Relaxed surfaces of Ir2SiTe3 (P21)

Miller indices refer to the conventional cell with roughly a = 6.3 Å, b = 6.3 Å, c = 6.3 Å, beta = 90.3°. A slab's termination, or an adsorbate's site, needn't be the most stable one. Unless it was free, the lattice is the bulk crystal's, which may come from another functional.

A (001) slab (8 Ir, 4 Si and 12 Te atoms), relaxed in r2SCAN+rVV10:
24
Lattice="6.2632 0 0 0 6.2812 0 0 0 25.297" pbc="T T F"
Te 0.844 3.809 7.111
Te 4.031 5.367 7.092
Ir 6.203 0.063 8.07
Ir 3.238 3.142 8.224
Te 2.355 0.775 8.681
Si 5.531 2.343 8.732
Te 5.399 5.384 10.223
Si 2.287 3.855 10.281
Ir 0.064 3.101 10.921
Ir 3.054 6.1 11.029
Te 0.732 0.762 11.829
Te 3.841 2.352 11.794
Te 0.709 3.85 13.503
Te 3.863 5.44 13.468
Ir 6.186 0.101 14.268
Ir 3.196 3.1 14.376
Si 5.419 2.347 15.016
Te 2.267 0.818 15.074
Si 2.4 3.859 16.565
Te 5.487 5.427 16.616
Ir 0.106 3.06 17.073
Ir 3.072 6.139 17.227
Te 0.899 0.834 18.205
Te 3.975 2.392 18.186

A (001) slab with H added as an adsorbate (1 H, 8 Ir, 4 Si and 12 Te atoms, net moment 0.4 μB), relaxed in r2SCAN+rVV10 with the first 16 atoms held:
25
Lattice="6.2632 0 0 0 6.2812 0 0 0 25.297" pbc="T T F"
Te 4.031 5.367 5.842
Te 0.844 3.809 5.861
Ir 6.203 0.063 6.82
Ir 3.238 3.142 6.974
Te 2.355 0.775 7.431
Si 5.531 2.343 7.482
Si 2.287 3.855 9.031
Te 5.399 5.384 8.973
Ir 0.064 3.101 9.671
Ir 3.054 6.1 9.779
Te 3.841 2.352 10.544
Te 0.732 0.762 10.579
Te 3.863 5.44 12.218
Te 0.709 3.85 12.253
Ir 6.186 0.101 13.018
Ir 3.196 3.1 13.126
Si 5.405 2.299 13.723
Te 2.294 0.803 13.851
Si 2.503 3.809 15.429
Te 5.527 5.34 15.363
Ir 0.134 2.913 15.773
Ir 3.135 6.03 16.088
Te 4.04 2.242 16.926
Te 0.887 0.666 17.027
H 3.486 5.424 17.525

A (001) slab with H added as an adsorbate (1 H, 8 Ir, 4 Si and 12 Te atoms, net moment 0.5 μB), relaxed in r2SCAN+rVV10 with the first 16 atoms held:
25
Lattice="6.2632 0 0 0 6.2812 0 0 0 25.297" pbc="T T F"
Te 4.031 5.367 5.842
Te 0.844 3.809 5.861
Ir 6.203 0.063 6.82
Ir 3.238 3.142 6.974
Te 2.355 0.775 7.431
Si 5.531 2.343 7.482
Si 2.287 3.855 9.031
Te 5.399 5.384 8.973
Ir 0.064 3.101 9.671
Ir 3.054 6.1 9.779
Te 3.841 2.352 10.544
Te 0.732 0.762 10.579
Te 3.863 5.44 12.218
Te 0.709 3.85 12.253
Ir 6.186 0.101 13.018
Ir 3.196 3.1 13.126
Si 5.394 2.305 13.74
Te 2.267 0.809 13.824
H 1.235 3.115 15.079
Si 2.668 3.922 15.32
Te 5.418 5.4 15.401
Ir 6.119 2.924 15.924
Ir 3.013 6.143 16.032
Te 0.763 0.678 17.062
Te 3.801 2.334 17.054
